Relaxed structures from a DFT study of interstitial H in amorphous In-Ga-Zn oxide (In:Ga:Zn = 2:3:1)

They can include metastable forms and reference structures, such as a clean host or a free molecule. Learned potentials proposed many of the starting structures, and made any amorphous part.

A periodic cell (Ga36HIn24O102Zn12, charge +1), relaxed in r2SCAN:
175
Lattice="13.0269 0 0 0 13.0269 0 0 0 13.0269" pbc="T T T"
O 0.767 0.556 0.057
O 9.476 1.794 0.086
O 6.518 6.3 0.131
H 11.901 2.74 0.204
Ga 9.55 8.768 0.213
Ga 3.885 9.735 0.193
O 11.247 9.63 0.414
Ga 9.891 0.09 0.572
O 3.224 8.021 0.576
O 5.544 10.652 0.573
O 3.261 0.204 0.718
Ga 1.934 11.942 0.844
O 8.421 12.097 0.943
In 4.343 3.958 1.098
Ga 4.837 12.363 1.094
O 6.009 2.583 1.228
O 11.938 2.829 1.184
O 2.467 3.101 1.347
O 0.555 6.492 1.35
Zn 6.798 9.207 1.256
In 9.72 3.51 1.368
Ga 12.598 4.903 1.4
O 3.361 10.942 1.816
In 12.704 0.779 1.882
O 9.336 8.148 1.933
O 0.434 11.739 1.941
Ga 6.625 6.203 1.967
O 10.736 0.312 2.239
O 10.843 5.14 2.175
Zn 3.89 7.347 2.23
In 12.342 9.991 2.204
O 5.904 7.883 2.406
O 6.002 12.987 2.449
O 8.221 5.441 2.457
O 5.327 5.024 2.65
Ga 7.542 11.891 2.564
Ga 6.625 1.742 2.739
O 8.494 2.467 2.748
Ga 9.723 6.536 2.835
Ga 1.736 3.026 2.998
O 0.387 4.281 3.038
O 2.847 5.9 2.993
O 0.9 9.013 3.044
O 7.451 10.079 3.016
O 1.025 1.343 3.325
In 1.069 6.935 3.374
O 10.736 10.277 3.497
In 2.662 10.23 3.598
Ga 9.111 9.341 3.688
O 3.612 8.395 3.863
In 9.772 1.117 4.038
Ga 4.053 5.001 4.031
O 12.167 6.581 4.026
Zn 5.602 9.189 4.03
O 8.155 12.843 3.959
O 6.149 2.722 4.233
O 3.145 3.37 4.217
In 7.911 4.052 4.165
In 11.797 4.524 4.348
O 9.548 7.632 4.352
O 11.248 2.453 4.624
O 4.651 10.808 4.578
O 9.786 4.848 4.882
O 1.544 11.186 4.973
In 1.135 0.183 5.099
Zn 11.476 7.913 5.131
O 3.318 0.478 5.178
O 7.175 5.675 5.15
Zn 11.184 11.176 5.159
O 8.743 10.08 5.494
O 8.531 2.344 5.554
O 4.319 5.863 5.63
O 1.599 7.149 5.555
Ga 3.422 7.693 5.6
Ga 4.615 12.291 5.597
Ga 3.175 2.233 5.676
O 9.979 12.712 5.811
O 5.316 8.277 5.902
O 6.183 0.105 6.048
Zn 9.025 6.376 5.954
In 7.992 12.053 5.984
O 12.457 12.507 5.964
O 12.011 9.561 6.056
O 1.391 2.02 6.168
In 6.578 2.127 6.239
Ga 6.223 6.661 6.312
In 10.223 3.182 6.417
O 12.169 4.361 6.591
In 1.004 10.013 6.612
O 2.963 9.199 6.68
O 10.719 7.168 6.783
O 4.524 2.682 6.863
O 1.988 4.538 7.008
O 7.765 7.484 7.038
Ga 7.983 9.251 6.997
Ga 0.586 3.339 7.148
Ga 4.749 9.706 7.137
Ga 11.201 0.108 7.154
Ga 1.473 6.304 7.181
O 6.553 10.423 7.151
O 4.27 11.601 7.385
In 4.04 4.814 7.596
O 9.441 4.667 7.728
O 11.033 1.796 7.781
O 5.9 5.73 7.894
In 11.067 8.892 7.925
O 1.247 11.652 7.941
O 3.106 6.722 7.994
O 8.12 12.607 8.128
O 7.092 2.758 8.192
In 11.262 5.741 8.195
O 0.195 6.697 8.397
O 9.181 9.632 8.376
Zn 6.165 11.875 8.52
O 12.958 9.451 8.647
O 11.206 11.883 8.574
Ga 2.93 12.109 8.55
O 2.872 0.96 8.654
Ga 4.499 1.919 8.693
O 0.396 2.884 8.915
Ga 8.232 4.019 8.935
O 4.848 8.912 8.857
O 5.596 0.604 9.211
Ga 12.912 11.486 9.204
O 4.125 3.59 9.294
Ga 6.399 6.396 9.532
Ga 3.602 7.686 9.469
In 9.251 11.45 9.519
In 7.608 1.144 9.591
Ga 1.454 1.564 9.647
Zn 11.2 2.583 9.552
O 10.784 7.427 9.564
Ga 0.37 7.956 9.76
O 9.241 2.69 9.91
O 11.51 4.681 9.976
O 0.335 0.153 10.079
O 7.206 7.946 10.139
O 3.142 11.34 10.135
O 7.642 5.22 10.193
O 6.765 10.893 10.205
Zn 9.138 8.336 10.252
O 2.13 8.5 10.257
O 4.675 6.393 10.367
Ga 5.941 9.295 10.355
O 1.728 5.462 10.922
O 10.099 10.063 10.889
Ga 1.948 10.279 10.911
O 0.07 10.708 10.937
In 0.245 3.952 10.966
O 8.576 12.82 10.961
In 3.492 4.357 11.077
O 1.882 2.553 11.158
O 7.088 2.375 11.323
O 11.924 2.241 11.353
In 11.258 6.295 11.429
O 12.954 7.579 11.493
Ga 12.558 0.574 11.705
Ga 8.838 2.791 11.717
O 4.758 8.887 11.696
Ga 11.504 10.613 11.906
Zn 8.054 5.875 12.09
O 9.541 7.28 12.09
In 7.277 11.582 12.181
O 4.308 2.793 12.269
Zn 4.864 7.008 12.363
O 11.249 12.434 12.423
Ga 5.863 1.833 12.534
O 5.827 0.031 12.635
O 9.19 4.38 12.567
O 12.357 4.927 12.6
In 1.648 6.728 12.646
O 2.25 10.512 12.669
O 7.96 9.58 12.815
Zn 2.512 1.773 12.882
O 3.648 5.499 12.872

A periodic cell (Ga36HIn24O102Zn12, charge +1), relaxed in HSE06:
175
Lattice="13.0269 0 0 0 13.0269 0 0 0 13.0269" pbc="T T T"
O 0.764 0.567 0.068
O 9.477 1.787 0.079
O 6.531 6.328 0.142
H 11.894 2.738 0.198
Ga 9.553 8.764 0.213
Ga 3.876 9.713 0.191
O 11.248 9.637 0.404
Ga 9.907 0.097 0.58
O 3.218 7.992 0.565
O 5.52 10.639 0.582
O 3.267 0.164 0.716
Ga 1.946 11.905 0.856
O 8.435 12.108 0.928
In 4.348 3.937 1.094
Ga 4.855 12.352 1.083
O 6.008 2.576 1.218
O 11.921 2.824 1.173
Zn 6.8 9.226 1.263
O 2.493 3.075 1.371
In 9.735 3.493 1.361
Ga 12.575 4.913 1.408
O 0.557 6.48 1.355
O 3.332 10.898 1.824
In 12.714 0.772 1.881
O 9.351 8.148 1.928
O 0.422 11.731 1.914
Ga 6.604 6.213 1.973
O 10.75 0.331 2.241
O 10.82 5.141 2.177
Zn 3.878 7.348 2.238
In 12.334 9.996 2.192
O 5.895 7.895 2.416
O 6.025 12.992 2.43
O 8.191 5.466 2.491
O 5.286 5.043 2.636
Ga 7.566 11.904 2.552
Ga 6.636 1.751 2.732
O 8.502 2.484 2.743
Ga 9.702 6.539 2.83
Ga 1.728 3.02 3.003
O 0.36 4.25 3.025
O 2.82 5.916 3.015
O 0.875 9.016 3.042
O 7.484 10.098 2.998
O 1.015 1.336 3.332
In 1.058 6.952 3.377
O 10.752 10.277 3.499
In 2.645 10.224 3.61
Ga 9.121 9.354 3.687
O 3.59 8.399 3.87
O 8.174 12.856 3.948
In 9.774 1.133 4.038
Ga 4.026 5.007 4.033
O 12.186 6.561 4.043
Zn 5.571 9.185 4.037
O 6.171 2.722 4.229
O 3.133 3.373 4.224
In 7.923 4.056 4.171
O 9.56 7.643 4.342
In 11.796 4.522 4.356
O 11.231 2.467 4.632
O 4.639 10.816 4.571
O 9.792 4.85 4.888
O 1.534 11.191 4.972
In 1.147 0.189 5.105
Zn 11.479 7.901 5.135
O 3.322 0.48 5.195
O 7.177 5.647 5.187
Zn 11.206 11.177 5.165
O 8.725 10.099 5.485
O 8.532 2.355 5.553
O 4.311 5.861 5.63
O 1.6 7.141 5.562
Ga 3.413 7.689 5.605
Ga 4.62 12.289 5.603
Ga 3.18 2.237 5.68
O 9.989 12.716 5.804
Zn 9.024 6.387 5.947
O 5.3 8.271 5.906
O 6.195 0.106 6.025
In 8.006 12.068 5.971
O 12.464 12.533 5.957
O 12.027 9.557 6.064
O 1.4 2.023 6.172
In 6.584 2.123 6.232
Ga 6.223 6.665 6.314
In 10.218 3.19 6.417
O 12.178 4.356 6.592
In 1.008 10.025 6.616
O 2.954 9.201 6.679
O 10.725 7.162 6.79
O 4.531 2.685 6.864
O 1.994 4.536 7.029
O 7.762 7.506 7.011
Ga 7.981 9.27 6.993
Ga 11.207 0.127 7.142
Ga 4.74 9.702 7.145
Ga 0.593 3.338 7.155
Ga 1.477 6.3 7.184
O 6.539 10.417 7.154
O 4.262 11.599 7.383
In 4.042 4.822 7.604
O 11.02 1.806 7.775
O 9.466 4.656 7.75
O 5.887 5.751 7.898
In 11.073 8.878 7.921
O 1.247 11.645 7.948
O 3.104 6.719 8
O 8.123 12.598 8.115
O 7.121 2.754 8.175
In 11.273 5.739 8.196
O 0.198 6.703 8.394
O 9.202 9.646 8.353
Zn 6.175 11.864 8.528
Ga 2.929 12.115 8.55
O 12.943 9.455 8.648
O 11.217 11.916 8.571
O 2.871 0.963 8.668
Ga 4.492 1.923 8.686
O 0.397 2.879 8.916
Ga 8.242 4.016 8.941
O 4.839 8.919 8.864
O 5.607 0.617 9.179
Ga 12.91 11.494 9.206
O 4.124 3.594 9.295
Ga 6.395 6.395 9.537
Ga 3.604 7.686 9.466
In 9.278 11.462 9.489
In 7.608 1.144 9.572
Zn 11.192 2.591 9.553
O 10.79 7.43 9.56
Ga 1.45 1.567 9.656
Ga 0.377 7.966 9.75
O 9.234 2.691 9.925
O 11.527 4.699 9.981
O 0.342 0.153 10.091
O 7.206 7.948 10.126
O 3.123 11.355 10.135
O 7.635 5.216 10.189
O 2.13 8.515 10.229
O 6.741 10.887 10.221
Zn 9.145 8.346 10.251
O 4.674 6.399 10.363
Ga 5.935 9.286 10.362
O 10.104 10.084 10.87
Ga 1.945 10.28 10.906
O 0.067 10.709 10.931
O 8.571 12.809 10.918
In 0.233 3.946 10.984
O 1.725 5.433 10.966
In 3.475 4.32 11.085
O 1.873 2.553 11.165
O 11.933 2.241 11.347
O 7.078 2.346 11.315
In 11.283 6.319 11.416
O 12.98 7.571 11.482
Ga 12.567 0.58 11.712
Ga 8.812 2.782 11.726
O 4.761 8.874 11.703
Ga 11.5 10.624 11.899
Zn 8.06 5.876 12.095
O 9.561 7.281 12.084
In 7.303 11.587 12.163
O 4.301 2.763 12.271
Zn 4.866 6.985 12.355
O 11.255 12.441 12.423
Ga 5.858 1.815 12.53
O 5.846 0.015 12.633
O 9.142 4.357 12.595
O 12.338 4.937 12.607
In 1.646 6.707 12.66
O 2.252 10.496 12.661
O 7.975 9.596 12.821
Zn 2.511 1.751 12.899
O 3.668 5.463 12.864

A periodic cell (Ga36In24O102Zn12), relaxed in r2SCAN:
174
Lattice="13.0269 0 0 0 13.0269 0 0 0 13.0269" pbc="T T T"
O 9.507 1.728 0.032
O 0.77 0.558 0.051
O 6.509 6.309 0.119
Ga 9.553 8.769 0.216
Ga 3.868 9.747 0.192
O 11.255 9.63 0.41
Ga 9.923 0.045 0.565
O 3.204 8.026 0.556
O 5.537 10.661 0.564
O 3.259 0.22 0.739
Ga 1.913 11.972 0.852
O 8.433 12.078 0.931
In 4.336 3.962 1.105
Ga 4.836 12.371 1.089
O 6 2.583 1.213
Zn 6.79 9.221 1.242
In 9.97 3.374 1.306
O 0.571 6.375 1.35
O 12.043 2.899 1.44
O 2.448 3.126 1.37
Ga 12.617 4.763 1.413
O 3.355 10.943 1.811
In 12.707 0.918 1.871
O 9.36 8.174 1.943
Ga 6.609 6.235 1.955
O 0.43 11.781 1.965
O 10.756 0.31 2.223
O 10.844 5.148 2.194
Zn 3.863 7.381 2.222
In 12.354 10.019 2.205
O 5.877 7.91 2.385
O 6.022 12.993 2.426
O 8.189 5.542 2.519
O 5.344 5.024 2.646
Ga 7.551 11.89 2.552
Ga 6.675 1.748 2.702
O 8.542 2.477 2.692
Ga 9.751 6.55 2.836
Ga 1.745 3.058 3.045
O 2.882 5.928 3.01
O 0.902 8.975 3.001
O 7.447 10.082 3.007
O 0.499 4.4 3.196
O 1.074 1.355 3.335
In 1.031 6.864 3.366
O 10.74 10.278 3.496
In 2.634 10.224 3.581
Ga 9.11 9.34 3.679
O 3.622 8.42 3.862
O 8.168 12.85 3.939
In 9.786 1.13 4.014
Ga 4.081 5.01 4.034
O 12.112 6.612 4.019
Zn 5.595 9.21 4.022
In 7.939 4.062 4.095
O 6.183 2.724 4.189
O 3.196 3.371 4.226
In 11.781 4.519 4.318
O 9.513 7.636 4.366
O 11.264 2.444 4.646
O 4.647 10.825 4.574
O 9.788 4.839 4.891
O 1.526 11.176 4.962
In 1.136 0.184 5.083
Zn 11.443 7.928 5.138
O 3.317 0.478 5.195
Zn 11.185 11.18 5.154
O 7.167 5.526 5.295
O 8.542 2.327 5.527
O 1.592 7.151 5.545
O 8.732 10.103 5.479
O 4.322 5.877 5.638
Ga 3.415 7.697 5.584
Ga 4.627 12.302 5.599
Ga 3.176 2.236 5.682
O 9.989 12.709 5.796
O 5.318 8.278 5.893
O 6.188 0.134 6.042
Zn 9.012 6.345 5.972
In 7.996 12.08 5.97
O 12.469 12.503 5.968
O 11.998 9.567 6.063
O 1.393 2.024 6.164
In 6.586 2.172 6.204
Ga 6.218 6.655 6.323
In 10.211 3.194 6.403
O 12.164 4.371 6.596
In 0.998 10.011 6.611
O 2.961 9.198 6.675
O 10.705 7.166 6.793
O 4.529 2.693 6.863
O 1.989 4.543 6.999
O 7.759 7.499 7.012
Ga 7.981 9.264 6.977
Ga 11.204 0.11 7.14
Ga 0.582 3.345 7.14
Ga 4.747 9.708 7.127
O 6.547 10.43 7.143
Ga 1.465 6.306 7.172
O 4.273 11.605 7.382
In 4.034 4.822 7.604
O 9.431 4.673 7.732
O 11.013 1.795 7.755
O 5.877 5.761 7.926
In 11.061 8.885 7.933
O 1.256 11.647 7.939
O 3.09 6.722 8.001
O 8.124 12.609 8.117
O 7.08 2.769 8.178
In 11.264 5.735 8.195
O 0.19 6.708 8.391
O 9.176 9.641 8.36
Zn 6.167 11.877 8.512
O 12.957 9.449 8.636
O 11.214 11.897 8.574
Ga 2.935 12.116 8.55
O 2.878 0.965 8.66
Ga 4.507 1.925 8.686
O 0.4 2.88 8.9
Ga 8.218 4.028 8.935
O 4.84 8.918 8.85
O 5.597 0.605 9.209
Ga 12.919 11.492 9.202
O 4.122 3.592 9.3
Zn 11.176 2.577 9.507
Ga 3.598 7.692 9.464
In 9.258 11.45 9.508
In 7.609 1.149 9.575
Ga 1.446 1.567 9.645
Ga 6.386 6.396 9.567
O 10.772 7.427 9.57
Ga 0.369 7.96 9.761
O 9.218 2.692 9.9
O 11.492 4.678 9.97
O 0.375 0.126 10.099
O 7.196 7.957 10.134
O 3.162 11.322 10.122
O 7.636 5.219 10.211
O 6.754 10.897 10.199
Zn 9.127 8.328 10.266
O 2.128 8.504 10.254
O 4.654 6.403 10.379
Ga 5.929 9.302 10.351
O 1.677 5.425 10.937
O 10.104 10.053 10.873
Ga 1.954 10.284 10.908
O 0.075 10.679 10.919
O 8.569 12.812 10.941
In 0.177 3.9 11.027
In 3.442 4.334 11.08
O 1.864 2.547 11.167
O 11.89 2.196 11.253
O 7.083 2.367 11.318
In 11.252 6.292 11.432
O 12.947 7.586 11.492
Ga 12.551 0.584 11.708
Ga 8.837 2.774 11.72
O 4.751 8.898 11.696
Ga 11.516 10.591 11.892
Zn 8.07 5.83 12.135
O 9.53 7.274 12.1
In 7.275 11.589 12.171
O 4.288 2.789 12.274
Zn 4.84 7.011 12.364
O 11.263 12.404 12.4
Ga 5.849 1.837 12.523
O 5.818 0.033 12.621
O 9.196 4.336 12.603
O 12.302 4.926 12.607
In 1.62 6.695 12.649
O 2.244 10.545 12.664
O 7.963 9.58 12.805
Zn 2.491 1.785 12.906
O 3.637 5.491 12.867

A periodic cell (Ga36In24O102Zn12), relaxed in HSE06:
174
Lattice="13.0269 0 0 0 13.0269 0 0 0 13.0269" pbc="T T T"
O 9.512 1.727 0.032
O 0.763 0.572 0.067
O 6.523 6.33 0.131
Ga 9.554 8.765 0.215
Ga 3.856 9.728 0.194
O 11.253 9.635 0.401
O 3.196 7.999 0.548
Ga 9.937 0.054 0.573
O 5.51 10.651 0.578
O 3.264 0.18 0.737
Ga 1.92 11.939 0.868
O 8.443 12.092 0.917
In 4.342 3.944 1.098
Ga 4.854 12.366 1.079
O 6 2.579 1.204
Zn 6.791 9.24 1.249
In 9.962 3.374 1.304
O 0.575 6.356 1.349
O 12.021 2.901 1.436
O 2.477 3.1 1.392
Ga 12.591 4.765 1.418
O 3.319 10.901 1.82
In 12.706 0.929 1.871
O 9.366 8.171 1.935
O 0.414 11.773 1.941
Ga 6.592 6.239 1.962
O 10.764 0.326 2.228
O 10.826 5.152 2.202
Zn 3.856 7.382 2.229
In 12.349 10.023 2.193
O 5.872 7.918 2.395
O 6.042 13.002 2.409
O 8.165 5.553 2.545
Ga 7.571 11.905 2.542
O 5.306 5.039 2.632
Ga 6.681 1.761 2.698
O 8.543 2.493 2.694
Ga 9.728 6.552 2.828
Ga 1.742 3.053 3.049
O 2.859 5.943 3.029
O 0.876 8.972 2.999
O 7.478 10.101 2.989
O 0.478 4.373 3.183
O 1.061 1.352 3.339
In 1.022 6.87 3.362
O 10.756 10.275 3.497
In 2.614 10.213 3.591
Ga 9.119 9.354 3.678
O 3.603 8.423 3.871
O 8.186 12.861 3.931
In 9.784 1.147 4.013
Ga 4.057 5.015 4.035
O 12.138 6.591 4.045
Zn 5.564 9.206 4.031
In 7.948 4.067 4.112
O 6.201 2.726 4.192
O 3.187 3.373 4.233
In 11.78 4.521 4.326
O 9.532 7.649 4.352
O 11.244 2.459 4.647
O 4.636 10.831 4.567
O 9.791 4.842 4.9
O 1.518 11.18 4.961
In 1.15 0.19 5.084
Zn 11.451 7.921 5.141
O 3.322 0.479 5.21
Zn 11.21 11.183 5.155
O 7.171 5.534 5.296
O 8.541 2.339 5.53
O 8.71 10.116 5.471
O 4.318 5.871 5.638
O 1.598 7.137 5.551
Ga 3.407 7.692 5.589
Ga 4.63 12.297 5.603
Ga 3.182 2.238 5.686
O 9.999 12.71 5.789
O 5.3 8.272 5.901
O 6.199 0.129 6.02
Zn 9.013 6.364 5.959
In 8.01 12.091 5.957
O 12.477 12.53 5.958
O 12.015 9.566 6.07
O 1.402 2.027 6.163
In 6.592 2.16 6.203
Ga 6.218 6.658 6.322
In 10.208 3.202 6.403
O 12.173 4.364 6.598
In 1.002 10.024 6.616
O 2.95 9.199 6.674
O 10.712 7.163 6.799
O 4.535 2.691 6.866
O 1.996 4.54 7.022
O 7.756 7.518 6.989
Ga 7.978 9.28 6.976
Ga 11.211 0.127 7.127
Ga 0.59 3.343 7.145
Ga 4.737 9.703 7.137
O 6.532 10.422 7.15
Ga 1.47 6.301 7.175
O 4.264 11.604 7.381
In 4.037 4.828 7.611
O 11 1.803 7.747
O 9.456 4.661 7.751
O 5.87 5.774 7.922
In 11.067 8.874 7.928
O 1.254 11.642 7.946
O 3.09 6.718 8.006
O 8.125 12.601 8.104
O 7.111 2.765 8.163
In 11.276 5.734 8.193
O 9.198 9.656 8.337
O 0.195 6.713 8.387
Zn 6.177 11.868 8.522
O 12.943 9.453 8.637
O 11.225 11.928 8.57
Ga 2.933 12.12 8.551
O 2.875 0.966 8.677
Ga 4.496 1.927 8.682
O 0.4 2.869 8.897
Ga 8.23 4.024 8.941
O 4.83 8.925 8.86
O 5.608 0.619 9.179
Ga 12.917 11.497 9.205
O 4.121 3.595 9.302
Zn 11.172 2.587 9.503
Ga 3.599 7.691 9.462
In 9.285 11.463 9.479
In 7.611 1.15 9.558
Ga 6.385 6.398 9.564
O 10.781 7.431 9.565
Ga 1.438 1.567 9.655
Ga 0.373 7.968 9.751
O 9.214 2.692 9.914
O 11.511 4.694 9.97
O 0.383 0.121 10.113
O 7.198 7.961 10.119
O 3.14 11.334 10.122
O 7.63 5.218 10.203
O 2.127 8.515 10.231
O 6.729 10.893 10.218
Zn 9.135 8.337 10.264
O 4.66 6.413 10.371
Ga 5.922 9.294 10.36
O 10.106 10.075 10.856
Ga 1.948 10.283 10.905
O 0.069 10.677 10.915
O 8.564 12.803 10.901
In 0.164 3.896 11.045
O 1.675 5.396 10.979
In 3.425 4.297 11.088
O 11.904 2.192 11.24
O 1.854 2.546 11.175
O 7.079 2.341 11.312
In 11.275 6.311 11.42
O 12.972 7.574 11.482
Ga 12.559 0.587 11.716
Ga 8.82 2.764 11.728
O 4.755 8.887 11.71
Ga 11.509 10.602 11.887
Zn 8.075 5.831 12.135
O 9.55 7.276 12.092
In 7.299 11.594 12.154
O 4.282 2.76 12.274
Zn 4.846 6.99 12.354
O 11.267 12.412 12.402
Ga 5.848 1.822 12.519
O 5.837 0.019 12.62
O 9.153 4.316 12.627
O 12.278 4.93 12.609
In 1.623 6.676 12.661
O 2.244 10.532 12.658
O 7.974 9.597 12.811
Zn 2.491 1.764 12.923
O 3.658 5.459 12.854

A periodic cell (Ga36HIn24O102Zn12, charge +1), relaxed in r2SCAN:
175
Lattice="13.0269 0 0 0 13.0269 0 0 0 13.0269" pbc="T T T"
O 0.769 0.549 0.03
O 9.523 1.726 0.043
O 6.517 6.302 0.108
Ga 9.552 8.794 0.178
Ga 3.879 9.743 0.18
O 11.258 9.637 0.404
Ga 9.913 0.036 0.567
O 3.211 8.026 0.552
O 5.545 10.663 0.562
O 3.245 0.231 0.756
Ga 1.918 11.961 0.836
O 8.42 12.075 0.937
In 4.303 3.946 1.123
Ga 4.822 12.372 1.079
O 5.994 2.586 1.215
Zn 6.79 9.191 1.216
In 9.995 3.375 1.31
O 2.414 3.096 1.403
Ga 12.626 4.766 1.43
O 0.595 6.361 1.352
O 12.059 2.899 1.461
In 12.712 0.895 1.837
O 3.361 10.946 1.796
Ga 6.599 6.205 1.939
O 9.328 8.197 1.907
O 0.439 11.795 1.964
O 10.753 0.301 2.237
O 10.854 5.167 2.231
Zn 3.887 7.379 2.211
In 12.365 10.023 2.191
O 5.885 7.885 2.372
O 6.003 12.993 2.42
O 8.19 5.523 2.502
Ga 7.503 11.858 2.536
Ga 6.66 1.74 2.693
O 8.559 2.454 2.696
O 5.356 4.989 2.655
Ga 9.721 6.579 2.755
O 2.9 5.922 2.998
O 0.943 9.007 2.952
O 7.425 10.052 3
Ga 1.708 3.064 3.078
O 0.477 4.423 3.244
In 1.085 6.919 3.343
O 0.884 1.429 3.463
O 10.757 10.228 3.508
In 2.666 10.228 3.575
Ga 9.094 9.329 3.675
O 3.639 8.414 3.857
O 8.119 12.777 3.95
In 9.714 1.049 3.995
Ga 4.085 5.003 4.035
O 12.16 6.746 3.997
Zn 5.622 9.204 4.017
In 7.95 4.054 4.074
O 6.217 2.706 4.203
O 3.192 3.364 4.224
O 9.508 7.601 4.329
In 11.808 4.731 4.378
H 12.181 2.01 4.477
O 11.304 2.43 4.541
O 4.663 10.827 4.556
O 9.822 4.76 4.934
O 1.524 11.131 4.972
In 1.213 0.133 5.133
Zn 11.411 8.028 5.105
Zn 11.219 11.209 5.118
O 3.346 0.481 5.175
O 7.217 5.501 5.31
O 8.618 2.289 5.498
O 1.618 7.175 5.546
O 8.725 10.057 5.471
O 4.35 5.869 5.634
Ga 3.453 7.693 5.581
Ga 4.652 12.296 5.593
Ga 3.197 2.241 5.687
O 12.413 12.643 5.844
O 9.959 12.69 5.784
O 5.352 8.271 5.888
Zn 9.036 6.344 5.965
In 7.978 12.024 5.988
O 6.202 0.131 6.055
O 12.005 9.621 6.075
O 1.415 2.017 6.178
In 6.632 2.155 6.207
Ga 6.241 6.634 6.321
In 10.194 3.22 6.456
O 12.168 4.338 6.569
In 1.03 9.946 6.623
O 2.999 9.184 6.684
O 10.739 7.174 6.761
O 4.555 2.687 6.862
O 2.005 4.551 6.981
O 7.779 7.473 7.023
Ga 7.988 9.237 6.986
Ga 11.18 0.099 7.126
Ga 4.774 9.699 7.137
O 6.568 10.429 7.144
Ga 0.614 3.35 7.151
Ga 1.497 6.319 7.169
O 4.282 11.602 7.371
In 4.054 4.814 7.609
O 11.021 1.797 7.731
O 9.446 4.705 7.758
O 5.898 5.745 7.926
In 11.079 8.902 7.925
O 1.231 11.676 7.866
O 3.117 6.716 8.004
O 8.135 12.606 8.121
O 7.149 2.764 8.152
In 11.28 5.763 8.205
O 0.212 6.698 8.383
O 9.187 9.634 8.358
Zn 6.165 11.883 8.523
O 11.22 11.879 8.54
Ga 2.916 12.109 8.511
O 2.873 0.958 8.648
O 12.997 9.437 8.622
Ga 4.499 1.914 8.681
O 0.395 2.882 8.899
O 4.865 8.909 8.855
Ga 8.237 4.035 8.957
O 5.613 0.617 9.204
Ga 12.931 11.496 9.177
O 4.124 3.581 9.301
Zn 11.191 2.583 9.5
Ga 3.616 7.69 9.469
In 9.252 11.441 9.513
In 7.625 1.151 9.578
Ga 1.445 1.566 9.641
Ga 6.395 6.392 9.567
O 10.804 7.445 9.56
Ga 0.38 7.944 9.761
O 9.237 2.696 9.91
O 11.507 4.689 9.97
O 0.364 0.126 10.078
O 7.214 7.951 10.126
O 3.129 11.305 10.075
O 7.641 5.217 10.224
Zn 9.14 8.32 10.248
O 6.764 10.898 10.193
O 2.139 8.484 10.261
O 4.664 6.391 10.381
Ga 5.952 9.296 10.356
O 1.678 5.419 10.947
O 10.106 10.049 10.877
Ga 1.947 10.268 10.896
O 0.073 10.679 10.897
O 8.577 12.812 10.947
In 0.179 3.9 11.046
In 3.45 4.336 11.08
O 11.89 2.196 11.249
O 1.863 2.543 11.163
O 7.092 2.368 11.322
In 11.264 6.294 11.441
O 12.957 7.585 11.496
Ga 12.543 0.579 11.691
Ga 8.847 2.772 11.731
O 4.766 8.89 11.694
Ga 11.524 10.595 11.883
Zn 8.082 5.827 12.134
O 9.539 7.276 12.09
In 7.264 11.597 12.168
O 4.276 2.788 12.287
Zn 4.848 7 12.362
O 11.264 12.403 12.408
Ga 5.847 1.844 12.521
O 5.802 0.039 12.614
O 9.204 4.334 12.62
O 12.284 4.916 12.626
In 1.636 6.7 12.649
O 2.258 10.546 12.646
O 7.952 9.587 12.781
Zn 2.485 1.783 12.899
O 3.638 5.484 12.877
